Relaxed point defects in Sr4TiN4 (P-1)

Each is one defect in a periodic cell, named by the atoms that it adds and removes. Nearby atoms may have rearranged, and its site needn't be the most stable one. Unless it was free, the lattice is the bulk crystal's, which may come from another functional.

N in place of one Sr atom (N25Sr23Ti6, charge +1), loosely relaxed in r2SCAN:
54
Lattice="0.5076 -5.2831 8.8084 -8.8401 -5.7957 0.1328 1.1054 -6.4039 -8.814" pbc="T T T"
N -3.371 -9.207 -5.523
Sr -1.283 -7.529 -5.413
N -7.792 -11.74 -5.326
Sr -5.618 -10.462 -5.041
Sr -6.837 -13.487 -3.664
Sr -4.42 -7.668 -3.693
N -2.323 -6.203 -3.427
Sr -0.002 -4.832 -3.386
N -4.764 -12.157 -3.201
Sr -2.383 -10.495 -3.227
N -6.751 -8.874 -3.172
N -0.287 -8.634 -3.067
Ti -8.018 -7.732 -2.124
Ti -1.615 -7.483 -2.139
Ti -3.877 -13.342 -1.988
N -0.808 -2.957 -1.863
N -3.156 -8.559 -1.594
Sr -2.892 -4.613 -1.38
Sr -5.226 -10.356 -1.283
Sr -7.286 -16.551 -1.027
N -5.532 -14.499 -1.033
N -3.086 -12.178 -0.718
N -0.906 -6.319 -0.748
N -7.402 -6.884 -0.553
Sr -7.578 -13.11 -0.173
Sr -4.999 -7.205 -0.087
Sr 0.114 -4.154 0.203
N -5.401 -14.691 0.297
Sr -2.208 -9.963 0.294
N -0.007 -11.208 0.801
N -6.469 -11.111 0.906
N -3.929 -5.205 0.911
N -6.438 -15.002 1.087
Sr -2.064 -6.897 1.441
Sr -4.159 -12.858 1.503
N -4.145 -8.86 1.747
Sr -8.342 -7.09 1.705
N -1.651 -3.017 1.741
Ti 0.793 -10.043 2.032
Ti -5.684 -9.928 2.282
Ti -3.261 -4.052 2.269
N -0.397 -8.735 2.812
N -6.889 -8.719 3.357
Sr -7.144 -12.732 3.504
Sr -4.763 -6.933 3.497
N -4.95 -11.2 3.558
N -2.554 -5.369 3.558
Sr -2.81 -9.81 3.798
Sr -0.426 -4.011 3.894
Sr -1.477 -7.142 4.993
N -8.124 -11.546 5.516
Sr -5.922 -9.97 5.502
N -3.866 -8.131 5.799
Sr -1.932 -6.904 8.56

N in place of one Sr atom (N25Sr23Ti6, charge -1, atomic moments summing to 1.3 μB), loosely relaxed in r2SCAN:
54
Lattice="0.5076 -5.2831 8.8084 -8.8401 -5.7957 0.1328 1.1054 -6.4039 -8.814" pbc="T T T"
N -3.284 -9.182 -5.559
Sr -1.323 -7.404 -5.392
N -7.873 -11.708 -5.256
Sr -5.618 -10.482 -5.303
Sr -4.472 -7.696 -3.805
Sr -6.819 -13.422 -3.599
N -4.646 -12.049 -3.436
N -2.432 -6.171 -3.369
Sr -0.025 -4.789 -3.369
Sr -2.414 -10.511 -3.283
N -0.394 -8.504 -3.182
N -6.78 -8.78 -3.061
Ti -3.912 -13.353 -2.166
Ti -8.082 -7.66 -2.072
Ti -1.688 -7.472 -2.134
N -0.86 -2.941 -1.85
N -3.209 -8.625 -1.667
N -5.492 -14.287 -1.592
Sr -5.273 -10.453 -1.484
Sr -2.911 -4.486 -1.497
N -3.076 -12.232 -0.799
Sr -6.807 -16.339 -0.68
N -0.965 -6.354 -0.678
N -7.457 -6.943 -0.436
Sr -7.515 -13.238 -0.186
Sr -5.066 -7.384 -0.21
Sr -2.317 -10.068 0.248
Sr 0.096 -4.153 0.22
N -4.23 -5.036 0.648
N -6.463 -11.067 0.717
N 0.035 -10.963 0.742
Sr -4.5 -13.141 1.17
Sr -2.025 -7.027 1.486
N -5.171 -5.2 1.525
N -6.647 -14.608 1.749
N -4.171 -8.83 1.677
N -1.73 -2.915 1.701
Sr -8.375 -7.041 1.807
Ti -5.701 -9.979 2.161
Ti 0.698 -9.876 2.183
Ti -3.257 -3.94 2.251
N -0.612 -8.653 3.075
N -6.949 -8.801 3.249
N -4.985 -11.267 3.401
N -2.545 -5.31 3.383
Sr -7.196 -12.748 3.486
Sr -4.817 -7.019 3.458
Sr -2.866 -9.841 3.76
Sr -0.443 -3.932 3.987
Sr -1.516 -7.1 5
Sr -5.959 -9.927 5.446
N -8.181 -11.444 5.633
N -3.854 -8.199 5.604
Sr -1.816 -6.672 8.496

N in place of one Sr atom (N25Sr23Ti6, charge -3), loosely relaxed in r2SCAN:
54
Lattice="0.5076 -5.2831 8.8084 -8.8401 -5.7957 0.1328 1.1054 -6.4039 -8.814" pbc="T T T"
N -3.228 -9.226 -5.397
Sr -1.333 -7.463 -5.428
N 0.939 -5.899 -5.395
Sr -5.542 -10.536 -5.317
Sr -4.441 -7.666 -3.805
Sr -6.839 -13.425 -3.639
N -4.694 -11.988 -3.37
N -2.356 -6.215 -3.365
Sr -0.014 -4.755 -3.381
Sr -2.37 -10.49 -3.291
N -0.344 -8.634 -3.152
N -6.762 -8.725 -3.041
Ti -3.953 -13.337 -2.184
Ti -8.089 -7.587 -2.097
Ti -1.59 -7.518 -2.119
N -0.836 -2.895 -1.829
N -5.516 -14.371 -1.613
N -3.135 -8.625 -1.596
Sr -2.867 -4.551 -1.463
Sr -5.281 -10.283 -1.436
Sr -7.285 -16.261 -0.958
N -3.129 -12.375 -0.755
N -0.79 -6.391 -0.72
N -7.487 -6.666 -0.567
Sr -7.236 -13.025 -0.123
Sr -5.119 -7.107 -0.039
Sr 0.009 -4.13 0.235
Sr -2.525 -10.235 0.346
N -4.183 -4.843 0.56
Sr -4.256 -14.478 0.701
N -6.545 -10.78 0.744
N -0.108 -11.015 0.781
Sr -1.98 -7.113 1.414
N -6.679 -14.646 1.679
Sr -8.351 -6.917 1.708
N -5.145 -5.091 1.653
N -1.72 -2.918 1.748
N -4.156 -8.761 1.755
Ti 0.664 -9.889 2.164
Ti -5.724 -9.848 2.237
Ti -3.317 -4.044 2.262
N -0.59 -8.677 3.111
N -6.972 -8.626 3.261
N -2.498 -5.414 3.347
Sr -7.048 -12.772 3.471
Sr -4.782 -6.929 3.454
N -5.065 -11.096 3.564
Sr -2.893 -9.812 3.832
Sr -0.435 -3.942 3.846
Sr -1.504 -7.096 4.968
N 0.608 -5.654 5.403
Sr -5.979 -9.916 5.556
N -3.837 -8.184 5.659
Sr -1.902 -6.787 8.55

N in place of one Sr atom (N25Sr23Ti6, charge -5), loosely relaxed in r2SCAN:
54
Lattice="0.5076 -5.2831 8.8084 -8.8401 -5.7957 0.1328 1.1054 -6.4039 -8.814" pbc="T T T"
N -3.255 -9.311 -5.628
Sr -1.345 -7.399 -5.524
N 0.781 -5.827 -5.304
Sr -5.815 -10.46 -5.136
Sr -4.426 -7.688 -3.939
Sr -6.86 -13.43 -3.496
N -2.421 -6.247 -3.471
Sr -2.412 -10.486 -3.409
N -0.422 -8.593 -3.367
Sr -0.06 -4.911 -3.258
N -4.75 -11.935 -3.215
N -6.75 -8.764 -3.119
Ti -8.133 -7.711 -2.166
Ti -1.587 -7.544 -2.239
Ti -3.912 -13.334 -2.116
N -0.925 -2.976 -2.023
Sr -2.915 -4.486 -1.712
N -3.065 -8.691 -1.645
N -5.426 -14.448 -1.525
Sr -5.318 -10.076 -1.365
N -0.641 -6.406 -0.947
N -2.976 -12.473 -0.696
Sr -6.756 -16.459 -0.405
N -7.699 -7.254 -0.425
Sr -7.142 -13.022 -0.088
Sr -5.276 -6.825 0.082
Sr 0.043 -4.004 0.156
Sr -2.466 -10.244 0.319
N -3.553 -4.853 0.55
N -0.08 -10.967 0.805
N -6.597 -10.779 0.839
Sr -4.11 -14.769 0.892
Sr -2.032 -6.974 1.201
N -4.228 -8.692 1.686
N -6.355 -5.453 1.717
N -6.752 -14.553 1.764
N -1.497 -2.829 1.82
Sr -8.213 -6.949 1.988
Ti 0.58 -9.811 2.214
Ti -3.019 -3.985 2.156
Ti -5.727 -9.814 2.267
N -0.729 -8.58 2.982
N -2.413 -5.369 3.343
Sr -7.107 -12.651 3.401
Sr -4.869 -6.713 3.361
N -5.016 -11.098 3.539
N -6.907 -8.687 3.459
Sr -2.916 -9.717 3.743
Sr -0.379 -3.923 3.946
Sr -1.511 -7.08 4.875
Sr -5.976 -9.858 5.494
N -8.147 -11.452 5.59
N -3.876 -8.108 5.57
Sr -1.695 -6.758 8.523

N in place of one Sr atom (N25Sr23Ti6, charge -2, atomic moments summing to 0.6 μB), loosely relaxed in r2SCAN:
54
Lattice="0.5076 -5.2831 8.8084 -8.8401 -5.7957 0.1328 1.1054 -6.4039 -8.814" pbc="T T T"
N -3.333 -9.14 -5.602
Sr -5.525 -10.584 -5.467
Sr -1.331 -7.432 -5.403
N -7.876 -11.709 -5.267
Sr -4.483 -7.713 -3.804
Sr -6.826 -13.412 -3.616
N -4.65 -12.032 -3.429
N -2.416 -6.179 -3.39
Sr -0.005 -4.765 -3.381
Sr -2.419 -10.517 -3.283
N -0.387 -8.531 -3.163
N -6.798 -8.758 -3.028
Ti -3.933 -13.342 -2.154
Ti -8.092 -7.638 -2.053
Ti -1.68 -7.471 -2.14
N -0.861 -2.926 -1.826
N -3.206 -8.611 -1.672
N -5.521 -14.283 -1.611
Sr -5.282 -10.393 -1.478
Sr -2.921 -4.493 -1.525
Sr -6.92 -16.329 -0.756
N -3.108 -12.212 -0.784
N -0.945 -6.369 -0.683
N -7.468 -6.864 -0.445
Sr -7.501 -13.224 -0.178
Sr -5.083 -7.267 -0.139
Sr -2.317 -10.043 0.238
Sr 0.058 -4.172 0.232
N -4.114 -4.972 0.568
N -6.478 -11.062 0.725
N 0.01 -10.985 0.746
Sr -4.5 -13.109 1.202
Sr -2.094 -6.981 1.465
N -4.87 -5.391 1.612
N -6.642 -14.621 1.738
N -4.167 -8.873 1.681
N -1.704 -2.913 1.742
Sr -8.395 -7.053 1.787
Ti -5.711 -9.979 2.173
Ti 0.696 -9.888 2.177
Ti -3.309 -3.98 2.239
N -0.608 -8.658 3.076
N -6.941 -8.786 3.253
N -5.005 -11.265 3.427
N -2.515 -5.321 3.424
Sr -7.189 -12.783 3.51
Sr -4.806 -7.036 3.479
Sr -2.867 -9.85 3.757
Sr -0.456 -3.927 3.958
Sr -1.516 -7.088 4.998
Sr -5.964 -9.926 5.466
N -8.187 -11.441 5.625
N -3.858 -8.196 5.634
Sr -1.874 -6.727 8.541

N in place of one Sr atom (N25Sr23Ti6, charge -4, atomic moments summing to 0.7 μB), loosely relaxed in r2SCAN:
54
Lattice="0.5076 -5.2831 8.8084 -8.8401 -5.7957 0.1328 1.1054 -6.4039 -8.814" pbc="T T T"
N -3.272 -9.317 -5.588
Sr -1.325 -7.412 -5.5
N 0.837 -5.836 -5.312
Sr -5.772 -10.421 -5.051
Sr -4.411 -7.673 -3.902
Sr -6.827 -13.434 -3.555
Sr -2.382 -10.496 -3.354
N -2.388 -6.238 -3.45
N -4.726 -11.964 -3.258
N -0.375 -8.608 -3.285
Sr -0.053 -4.89 -3.267
N -6.725 -8.756 -3.079
Ti -8.127 -7.686 -2.165
Ti -1.584 -7.529 -2.2
Ti -3.915 -13.337 -2.128
N -0.903 -2.962 -1.987
N -3.087 -8.649 -1.625
Sr -2.886 -4.518 -1.618
N -5.456 -14.43 -1.542
Sr -5.25 -10.198 -1.352
N -0.711 -6.363 -0.881
Sr -7.062 -16.402 -0.787
N -3.012 -12.39 -0.74
N -7.697 -7.083 -0.468
Sr -7.198 -13.031 -0.089
Sr -5.245 -6.953 -0.003
Sr 0.096 -3.974 0.169
Sr -2.44 -10.207 0.344
N -3.768 -4.897 0.621
Sr -4.221 -14.755 0.843
N -0.055 -10.978 0.786
N -6.563 -10.796 0.81
Sr -2.042 -6.971 1.259
N -4.2 -8.715 1.693
N -6.705 -14.568 1.767
N -6.223 -5.475 1.767
N -1.55 -2.85 1.785
Sr -8.188 -6.855 1.913
Ti 0.63 -9.828 2.195
Ti -3.088 -3.99 2.184
Ti -5.706 -9.832 2.253
N -0.682 -8.599 2.985
Sr -7.096 -12.655 3.395
N -6.918 -8.69 3.396
Sr -4.813 -6.791 3.405
N -2.444 -5.368 3.365
N -5.009 -11.102 3.544
Sr -2.886 -9.748 3.764
Sr -0.386 -3.927 3.901
Sr -1.497 -7.092 4.891
Sr -5.949 -9.861 5.484
N -8.182 -11.425 5.599
N -3.857 -8.138 5.604
Sr -1.757 -6.759 8.53

N in place of one Sr atom (N25Sr23Ti6, charge -6, atomic moments summing to 0.3 μB), relaxed in r2SCAN:
54
Lattice="0.5076 -5.2831 8.8084 -8.8401 -5.7957 0.1328 1.1054 -6.4039 -8.814" pbc="T T T"
Sr -4.601 -9.527 -7.93
N -3.256 -9.318 -5.619
Sr -1.357 -7.393 -5.523
N 0.786 -5.812 -5.301
Sr -5.8 -10.428 -5.135
Sr -4.461 -7.617 -3.816
Sr -6.847 -13.417 -3.507
N -2.349 -6.265 -3.489
Sr -2.411 -10.486 -3.406
N -0.385 -8.615 -3.373
N -4.746 -11.911 -3.251
Sr -0.064 -4.918 -3.246
N -6.785 -8.817 -3.09
Ti -1.551 -7.556 -2.253
Ti -3.908 -13.296 -2.144
Ti -8.161 -7.737 -2.149
N -0.964 -3 -2.04
N -3.045 -8.686 -1.656
Sr -3.01 -4.558 -1.709
N -5.429 -14.389 -1.527
Sr -5.304 -10.108 -1.36
N -0.627 -6.434 -0.938
N -2.942 -12.416 -0.748
Sr -6.732 -16.483 -0.421
N -7.804 -7.318 -0.381
Sr -7.14 -13.028 -0.075
Sr -5.336 -6.847 0.04
Sr 0.018 -4.007 0.159
Sr -2.427 -10.217 0.304
N -3.511 -4.871 0.603
N -0.052 -10.967 0.794
N -6.6 -10.773 0.818
Sr -2.05 -6.967 1.199
N -4.204 -8.713 1.687
N -6.383 -5.431 1.679
N -6.746 -14.539 1.781
N -1.485 -2.817 1.841
Sr -8.23 -6.936 2.004
Ti 0.588 -9.81 2.212
Ti -2.997 -3.978 2.184
Ti -5.73 -9.81 2.257
N -0.744 -8.593 2.964
Sr -4.865 -6.697 3.316
Sr -7.098 -12.653 3.428
N -6.905 -8.665 3.415
N -2.388 -5.358 3.369
N -5.027 -11.096 3.525
Sr -2.926 -9.724 3.757
Sr -0.351 -3.928 3.951
Sr -1.526 -7.097 4.874
Sr -5.974 -9.831 5.518
N -3.887 -8.051 5.536
N -8.158 -11.463 5.612
Sr -1.674 -6.77 8.518

N in place of one Sr atom (N25Sr23Ti6, charge +2, atomic moments summing to 0.7 μB), loosely relaxed in r2SCAN:
54
Lattice="0.5076 -5.2831 8.8084 -8.8401 -5.7957 0.1328 1.1054 -6.4039 -8.814" pbc="T T T"
Sr -5.214 -10.568 -8.31
Sr -1.158 -7.31 -5.37
N -7.856 -11.696 -5.312
N -3.745 -10.299 -5.203
N -4.488 -10.643 -4.16
Sr -4.459 -7.975 -3.908
Sr -6.736 -13.405 -3.805
N -4.465 -11.867 -3.604
N -2.397 -6.302 -3.408
Sr 0.094 -4.62 -3.33
Sr -2.032 -10.649 -3.081
N -0.214 -8.629 -3.103
N -6.702 -8.406 -2.737
Ti -3.887 -13.372 -2.198
Ti -1.611 -7.554 -2.169
Ti -8.06 -7.386 -1.87
N -5.481 -14.273 -1.657
N -3.092 -8.767 -1.719
Sr -5.289 -10.335 -1.636
N -0.721 -2.786 -1.532
Sr -2.824 -4.659 -1.394
Sr 1.272 -10.368 -1.313
N -3.171 -12.235 -0.843
N -0.92 -6.393 -0.746
N -7.278 -6.205 -0.496
Sr -7.478 -13.111 -0.292
Sr -4.984 -7.403 -0.334
Sr -2.418 -10.119 0.316
Sr 0.007 -4.261 0.366
N -6.419 -10.897 0.633
N -0.087 -11.035 0.815
N -3.993 -5.275 0.849
Sr -4.732 -12.672 1.193
Sr -1.962 -7.153 1.451
Sr -8.499 -6.942 1.542
N -6.688 -14.55 1.59
N -4.138 -8.807 1.72
N -1.941 -2.921 1.881
Ti -5.709 -9.869 2.167
Ti 0.721 -9.877 2.152
Ti -3.249 -4.286 2.297
N -6.962 -8.643 3.121
N -0.491 -8.799 3.249
Sr -4.85 -6.833 3.155
N -5.015 -11.282 3.362
N -2.342 -5.537 3.358
Sr -7.113 -12.897 3.691
Sr -0.363 -3.967 3.822
Sr -2.916 -9.849 3.868
Sr -1.461 -7.179 5.065
N 0.553 -5.61 5.498
Sr -5.915 -10.036 5.56
N -3.792 -8.239 5.829
Sr -2.051 -6.855 8.627

N in place of one Ti atom (N25Sr24Ti5, charge +1), loosely relaxed in r2SCAN:
54
Lattice="0.5076 -5.2831 8.8084 -8.8401 -5.7957 0.1328 1.1054 -6.4039 -8.814" pbc="T T T"
Sr -5.338 -10.669 -8.453
N -3.38 -9.266 -5.498
N 0.897 -6.012 -5.35
Sr -1.18 -7.747 -5.024
Sr -5.733 -10.411 -4.873
Sr -6.798 -13.584 -3.689
Sr -4.429 -7.675 -3.671
N -4.647 -12.147 -3.375
Sr -2.339 -10.582 -3.379
N -0.041 -9.276 -3.366
Sr -0.007 -4.708 -3.317
N -2.282 -6.203 -3.044
N -6.573 -8.889 -2.768
Ti -3.916 -13.392 -2.106
Ti -7.937 -7.596 -2.029
N -1.978 -6.794 -1.832
N -0.742 -2.771 -1.682
Sr 1.25 -10.591 -1.615
N -5.504 -14.382 -1.507
Sr -5.323 -10.698 -1.267
N -2.746 -7.779 -1.34
Sr -2.976 -4.369 -1.313
N -0.976 -6.255 -1.084
N -3.144 -12.155 -0.75
N -7.286 -6.447 -0.605
Sr -0.85 -13.108 -0.165
Sr -5.038 -7.403 -0.155
Sr -7.491 -13.42 -0.117
Sr -2.161 -9.947 0.136
Sr 0.069 -4.242 0.179
N 0.073 -10.922 0.649
N -4.123 -5.2 0.833
N -6.545 -11.217 0.902
Sr -2.131 -6.997 1.391
Sr -4.349 -12.886 1.49
N -4.077 -8.98 1.629
Sr -8.5 -6.99 1.594
N -1.742 -3.05 1.648
N -6.497 -14.698 1.861
Ti -5.66 -9.993 2.218
Ti 0.747 -9.955 2.181
Ti -3.312 -4.081 2.223
N -6.847 -8.737 3.131
N -0.536 -8.705 3.056
Sr -7.159 -12.753 3.365
Sr -4.779 -6.985 3.438
N -2.597 -5.445 3.406
N -4.908 -11.267 3.523
Sr -0.313 -4.212 3.615
Sr -2.775 -9.905 3.789
Sr -1.448 -7.114 5.004
N -8.045 -11.66 5.439
Sr -5.965 -9.965 5.487
N -3.817 -8.245 5.722

N in place of one Ti atom (N25Sr24Ti5, charge +3), loosely relaxed in r2SCAN:
54
Lattice="0.5076 -5.2831 8.8084 -8.8401 -5.7957 0.1328 1.1054 -6.4039 -8.814" pbc="T T T"
Sr -5.201 -10.632 -8.417
N -3.382 -9.32 -5.568
Sr -1.284 -7.524 -5.375
N 0.953 -6.038 -5.377
Sr -5.763 -10.394 -4.912
Sr -6.803 -13.533 -3.676
Sr -4.358 -7.704 -3.731
N -4.704 -12.133 -3.378
Sr -2.519 -10.647 -3.381
Sr -0.025 -4.764 -3.332
N -2.251 -6.311 -3.184
N -6.6 -8.798 -2.854
N -0.535 -8.044 -2.718
Ti -3.971 -13.41 -2.096
N -1.542 -7.168 -2.127
Ti -7.944 -7.559 -2.032
N -0.687 -2.768 -1.67
N -5.555 -14.427 -1.542
N -2.492 -8.037 -1.469
Sr -2.909 -4.559 -1.392
Sr -5.381 -10.657 -1.255
Sr 1.34 -10.642 -1.335
N -0.865 -6.277 -1.162
N -3.215 -12.17 -0.762
N -7.22 -6.395 -0.631
Sr -4.94 -7.387 -0.259
Sr -7.517 -13.38 -0.134
Sr 0.012 -4.308 0.148
Sr -2.22 -10.046 0.241
N -0.002 -11.107 0.742
N -4.001 -5.251 0.828
N -6.582 -11.187 0.937
Sr -4.446 -12.846 1.448
Sr -2.086 -7.028 1.368
N -4.136 -8.925 1.632
Sr -8.432 -7.037 1.566
N -1.673 -3.038 1.732
N -6.54 -14.744 1.801
Ti -5.693 -9.976 2.238
Ti 0.741 -10.003 2.169
Ti -3.248 -4.099 2.231
N -0.543 -8.788 3.076
N -6.891 -8.759 3.229
Sr -7.157 -12.808 3.449
Sr -4.805 -6.986 3.399
N -4.908 -11.273 3.499
N -2.534 -5.409 3.484
Sr -0.286 -4.17 3.601
Sr -2.816 -9.874 3.847
Sr -1.457 -7.147 5.033
N -8.159 -11.518 5.509
Sr -5.941 -9.993 5.526
N -3.812 -8.229 5.789
Sr -2.025 -6.85 8.593

N in place of one Ti atom (N25Sr24Ti5, charge -1), loosely relaxed in r2SCAN:
54
Lattice="0.5076 -5.2831 8.8084 -8.8401 -5.7957 0.1328 1.1054 -6.4039 -8.814" pbc="T T T"
Sr -5.262 -10.615 -8.435
N -3.462 -9.251 -5.59
N 0.899 -6.004 -5.328
Sr -1.203 -7.735 -4.977
Sr -5.759 -10.459 -4.94
Sr -4.798 -7.721 -3.873
Sr -6.719 -13.584 -3.738
N -4.644 -12.096 -3.382
Sr -2.294 -10.368 -3.321
N 0.134 -9.231 -3.297
Sr 0.007 -4.692 -3.278
N -2.686 -6.463 -3.128
N -6.763 -8.963 -2.886
N -2.531 -7.735 -2.74
Ti -3.874 -13.36 -2.142
Ti -7.967 -7.591 -2.053
N -3.314 -8.28 -1.815
N -0.738 -2.766 -1.654
N -5.402 -14.425 -1.546
Sr 1.303 -10.551 -1.538
Sr -5.145 -10.493 -1.395
Sr -2.601 -4.86 -1.083
N -3.077 -12.116 -0.8
N -7.256 -6.429 -0.63
Sr -7.464 -13.241 -0.189
N -0.688 -6.152 -0.171
Sr -0.896 -13.203 -0.148
Sr -5.035 -7.364 -0.046
Sr -2.113 -9.867 0.103
Sr 0.329 -4.075 0.337
N 0.042 -10.948 0.711
N -6.252 -11.058 0.769
N -4.108 -5.228 0.918
Sr -4.37 -12.771 1.383
Sr -8.542 -6.924 1.587
N -3.935 -8.921 1.684
Sr -1.965 -6.992 1.668
N -1.751 -2.961 1.752
N -6.54 -14.662 1.859
Ti -5.565 -9.905 2.171
Ti 0.72 -9.941 2.231
Ti -3.298 -4.041 2.268
N -6.87 -8.636 2.956
Sr -7.297 -12.706 3.286
N -0.508 -8.765 3.256
Sr -4.715 -6.904 3.436
N -4.982 -11.201 3.482
N -2.575 -5.331 3.528
Sr -0.301 -4.156 3.655
Sr -2.796 -9.91 3.864
Sr -1.515 -7.073 5.155
N -8.045 -11.63 5.436
Sr -5.876 -9.957 5.558
N -3.837 -8.17 5.605

N in place of one Ti atom (N25Sr24Ti5, charge -3, atomic moments summing to 1.2 μB), loosely relaxed in r2SCAN:
54
Lattice="0.5076 -5.2831 8.8084 -8.8401 -5.7957 0.1328 1.1054 -6.4039 -8.814" pbc="T T T"
Sr -5.255 -10.607 -8.518
N -3.424 -9.226 -5.553
N 0.93 -5.98 -5.428
Sr -1.179 -7.719 -5.135
Sr -5.734 -10.364 -4.941
Sr -6.807 -13.606 -3.795
Sr -4.373 -7.68 -3.605
N -4.741 -12.129 -3.415
N 0.048 -9.291 -3.408
N -2.372 -5.962 -3.439
Sr -0.02 -4.655 -3.419
Sr -2.338 -10.415 -3.229
N -6.826 -8.785 -3.114
N -1.608 -6.764 -2.76
Ti -3.997 -13.4 -2.158
Ti -7.997 -7.569 -2.075
N -5.536 -14.499 -1.645
Sr 1.221 -10.491 -1.581
N -3.686 -8.902 -1.616
N -0.722 -2.803 -1.635
Sr -5.382 -10.553 -1.491
Sr -2.453 -4.952 -0.998
N -3.198 -12.327 -0.714
N -7.221 -6.399 -0.691
Sr -7.449 -13.189 -0.136
Sr -5.008 -7.497 -0.054
N -0.6 -6.104 0.088
Sr -2.409 -9.991 0.165
Sr 0.355 -4.022 0.438
N -0.01 -10.967 0.67
N -6.25 -11.058 0.842
N -4.129 -5.22 0.914
Sr -4.419 -12.806 1.505
Sr -8.538 -6.882 1.493
Sr -1.966 -7.067 1.713
N -1.788 -2.974 1.72
N -6.519 -14.665 1.793
N -4.031 -8.862 1.823
Ti 0.725 -9.923 2.149
Ti -5.617 -9.915 2.249
Ti -3.318 -4.066 2.278
N -6.99 -8.645 2.919
N -0.475 -8.735 3.197
Sr -4.807 -6.866 3.408
Sr -7.192 -12.77 3.454
N -2.627 -5.384 3.517
N -4.976 -11.215 3.559
Sr -0.353 -4.235 3.609
Sr -2.879 -9.743 3.837
Sr -1.559 -7.106 5.165
N 0.667 -5.815 5.331
Sr -5.911 -10.032 5.599
N -3.927 -8.142 5.598
Sr -2.044 -6.839 8.629

N in place of one Ti atom (N25Sr24Ti5, charge -5), loosely relaxed in r2SCAN:
54
Lattice="0.5076 -5.2831 8.8084 -8.8401 -5.7957 0.1328 1.1054 -6.4039 -8.814" pbc="T T T"
Sr -5.232 -10.625 -8.36
Sr -1.516 -7.207 -6.051
N -3.542 -9.195 -5.793
N -7.86 -11.708 -5.381
Sr -5.778 -10.359 -4.885
N -2.273 -6.032 -3.922
Sr -4.311 -7.583 -3.779
Sr -7.182 -13.485 -3.651
N -1.523 -7.163 -3.587
Sr -0.194 -4.642 -3.497
Sr -2.017 -9.617 -3.387
N -4.996 -12.108 -3.221
N 0.318 -9.602 -3.116
N -6.735 -8.787 -3.107
Ti -7.938 -7.616 -2.052
Ti -4.097 -13.344 -2.015
N -0.686 -2.82 -1.662
N -5.487 -14.572 -1.464
Sr -5.312 -10.316 -1.497
N -3.474 -8.642 -1.458
Sr -2.219 -6.457 -1.389
Sr 1.328 -10.632 -1.313
N -7.215 -6.49 -0.576
Sr -3.023 -2.847 -0.563
N -3.14 -12.517 -0.526
Sr -7.252 -13.161 -0.132
Sr -4.985 -7.377 0.078
Sr -2.404 -10.157 0.208
N -0.473 -6.32 0.194
Sr 0.227 -4.117 0.382
N -3.959 -5.055 0.714
N -6.212 -10.868 0.783
N -0.052 -10.851 0.793
Sr -4.488 -12.789 1.549
Sr -8.65 -6.955 1.482
N -6.48 -14.553 1.818
N -1.762 -2.965 1.766
N -4.033 -8.735 1.942
Sr -1.915 -7.108 1.882
Ti 0.757 -9.804 2.16
Ti -5.628 -9.81 2.288
Ti -3.298 -4.058 2.26
N -7.007 -8.585 3.044
N -0.423 -8.643 3.254
Sr -7.231 -12.736 3.501
N -5.037 -11.13 3.582
Sr -4.893 -6.796 3.64
N -2.657 -5.322 3.562
Sr -0.304 -4.174 3.653
Sr -2.917 -9.552 4.046
N -8.073 -11.643 5.513
Sr -1.66 -6.603 5.514
Sr -6.047 -9.939 5.606
N -3.939 -7.951 5.736

N in place of one Ti atom (N25Sr24Ti5, charge +2, atomic moments summing to 0.7 μB), loosely relaxed in r2SCAN:
54
Lattice="0.5076 -5.2831 8.8084 -8.8401 -5.7957 0.1328 1.1054 -6.4039 -8.814" pbc="T T T"
Sr -5.204 -10.63 -8.434
N -3.381 -9.309 -5.56
Sr -1.273 -7.537 -5.35
N 0.944 -6.032 -5.371
Sr -5.761 -10.396 -4.91
Sr -6.809 -13.526 -3.668
Sr -4.351 -7.692 -3.72
N -4.702 -12.131 -3.382
Sr -2.522 -10.634 -3.363
Sr -0.018 -4.775 -3.315
N -2.228 -6.314 -3.196
N -6.601 -8.787 -2.85
N -0.516 -8.068 -2.69
Ti -3.97 -13.414 -2.105
N -1.54 -7.174 -2.103
Ti -7.951 -7.555 -2.035
N -0.701 -2.764 -1.677
N -5.561 -14.429 -1.554
Sr 1.334 -10.633 -1.366
N -2.509 -8.051 -1.448
Sr -2.907 -4.58 -1.395
Sr -5.385 -10.657 -1.272
N -0.891 -6.264 -1.118
N -3.224 -12.183 -0.751
N -7.235 -6.394 -0.627
Sr -4.943 -7.389 -0.255
Sr -7.539 -13.371 -0.147
Sr 0.018 -4.318 0.132
Sr -2.207 -10.053 0.242
N 0.021 -11.103 0.726
N -4.013 -5.246 0.837
N -6.569 -11.172 0.929
Sr -2.084 -7.024 1.349
Sr -4.453 -12.861 1.464
N -4.135 -8.929 1.621
Sr -8.433 -7.04 1.577
N -1.676 -3.042 1.727
N -6.527 -14.742 1.795
Ti -5.689 -9.971 2.245
Ti 0.751 -9.999 2.168
Ti -3.256 -4.095 2.239
N -0.54 -8.762 3.048
N -6.882 -8.749 3.239
Sr -7.162 -12.818 3.437
Sr -4.791 -6.99 3.403
N -4.91 -11.272 3.504
N -2.542 -5.39 3.504
Sr -0.275 -4.183 3.574
Sr -2.804 -9.888 3.844
Sr -1.461 -7.147 5.026
N -8.16 -11.518 5.491
Sr -5.932 -9.993 5.528
N -3.824 -8.23 5.764
Sr -2.029 -6.852 8.597
